Relaxed crystal structures

Co2ZrAl (Fm-3m), relaxed in PBE:
{"group": "Fm-3m", "cell": {"a": 6.07}, "sites": [["Zr", "4a", 0, 0, 0], ["Al", "4b", 0.5, 0.5, 0.5], ["Co", "8c", 0.25, 0.25, 0.25]]}

ZrCoNiAl (F-43m), relaxed in PBE:
{"group": "F-43m", "cell": {"a": 6.107}, "sites": [["Zr", "4a", 0, 0, 0], ["Al", "4b", 0.5, 0.5, 0.5], ["Co", "4c", 0.25, 0.25, 0.25], ["Ni", "4d", 0.75, 0.75, 0.75]]}

Zr2Co4AlSn (P4/mmm), relaxed in PBE:
{"group": "P4/mmm", "cell": {"a": 4.367, "c": 6.2}, "sites": [["Al", "1a", 0, 0, 0], ["Sn", "1d", 0.5, 0.5, 0.5], ["Zr", "1c", 0.5, 0.5, 0], ["Zr", "1b", 0, 0, 0.5], ["Co", "4i", 0, 0.5, 0.2396]]}
